Relaxed crystal structures

HgCdSi2P4 (I-4), relaxed in r2SCAN+rVV10:
{"group": "I-4", "cell": {"a": 5.658, "c": 10.494}, "sites": [["Cd", "2a", 0, 0, 0], ["Hg", "2c", 0, 0.5, 0.25], ["Si", "2b", 0, 0, 0.5], ["Si", "2d", 0, 0.5, 0.75], ["P", "8g", 0.2948, 0.2497, 0.1249]]}

HgCdGeSiP4 (I-4), relaxed in r2SCAN+rVV10:
{"group": "I-4", "cell": {"a": 5.694, "c": 10.642}, "sites": [["Cd", "2a", 0, 0, 0], ["Hg", "2c", 0, 0.5, 0.25], ["Si", "2b", 0, 0, 0.5], ["Ge", "2d", 0, 0.5, 0.75], ["P", "8g", 0.2883, 0.2558, 0.122]]}

Mg2HgCdTe4 (I-4), relaxed in r2SCAN+rVV10:
{"group": "I-4", "cell": {"a": 6.469, "c": 12.996}, "sites": [["Hg", "2a", 0, 0, 0], ["Mg", "2c", 0, 0.5, 0.25], ["Mg", "2b", 0, 0, 0.5], ["Cd", "2d", 0, 0.5, 0.75], ["Te", "8g", 0.2508, 0.2565, 0.1254]]}

HgZn4Se5 (I-4), relaxed in r2SCAN+rVV10:
{"group": "I-4", "cell": {"a": 9.057, "c": 5.745}, "sites": [["Hg", "2a", 0, 0, 0], ["Zn", "8g", 0.1955, 0.4005, -0.0001], ["Se", "2c", 0, 0.5, 0.25], ["Se", "8g", 0.2114, 0.8926, 0.2697]]}

HgZn4Se5 (P21), relaxed in r2SCAN+rVV10:
{"group": "P2_1", "cell": {"a": 7.003, "b": 6.655, "c": 10.711, "beta": 109.12}, "sites": [["Hg", "2a", 0.2668, 0, 0.2002], ["Zn", "2a", 0.4654, -0.0053, 0.6021], ["Zn", "2a", 0.6646, -0.0041, 0.0016], ["Zn", "2a", 0.8681, -0.0047, 0.4041], ["Zn", "2a", 0.0709, -0.004, 0.7929], ["Se", "2a", 0.2612, 0.3977, 0.1978], ["Se", "2a", 0.4509, 0.3617, 0.5857], ["Se", "2a", 0.6666, 0.3624, 0.0146], ["Se", "2a", 0.8642, 0.3643, 0.4028], ["Se", "2a", 0.0891, 0.3632, 0.7977]]}

HgZn4Se5 (C2), relaxed in r2SCAN+rVV10:
{"group": "C2", "cell": {"a": 12.772, "b": 5.736, "c": 12.878, "beta": 89.73}, "sites": [["Hg", "4c", 0.1486, 0, 0.0519], ["Zn", "4c", 0.4531, -0.0036, 0.1598], ["Zn", "4c", 0.2534, 0.498, 0.2614], ["Zn", "4c", 0.0518, -0.0013, 0.3553], ["Zn", "4c", 0.8516, 0.5005, 0.4507], ["Se", "2a", 0, 0.7016, 0], ["Se", "4c", 0.808, 0.2416, 0.1166], ["Se", "4c", 0.602, 0.7615, 0.2144], ["Se", "4c", 0.4035, 0.2514, 0.3048], ["Se", "4c", 0.2013, 0.7543, 0.4048], ["Se", "2b", 0, 0.2519, 0.5]]}

Mg2HgCdTe4 (R3m), relaxed in r2SCAN+rVV10:
{"group": "R3m", "cell": {"a": 4.589, "c": 44.78}, "sites": [["Hg", "3a", 0, 0, 0], ["Cd", "3a", 0, 0, 0.2489], ["Mg", "3a", 0, 0, 0.4985], ["Mg", "3a", 0, 0, 0.7494], ["Te", "3a", 0, 0, 0.0633], ["Te", "3a", 0, 0, 0.3118], ["Te", "3a", 0, 0, 0.5607], ["Te", "3a", 0, 0, 0.8119]]}

Mg2HgCdTe4 (Pmn21), relaxed in r2SCAN+rVV10:
{"group": "Pmn2_1", "cell": {"a": 9.178, "b": 7.9, "c": 7.51}, "sites": [["Mg", "4b", 0.2495, 0.3332, 0], ["Hg", "2a", 0, 0.8329, 0.003], ["Cd", "2a", 0, 0.1668, 0.501], ["Te", "4b", 0.2494, 0.3363, 0.371], ["Te", "2a", 0, 0.829, 0.3802], ["Te", "2a", 0, 0.1709, 0.8775]]}
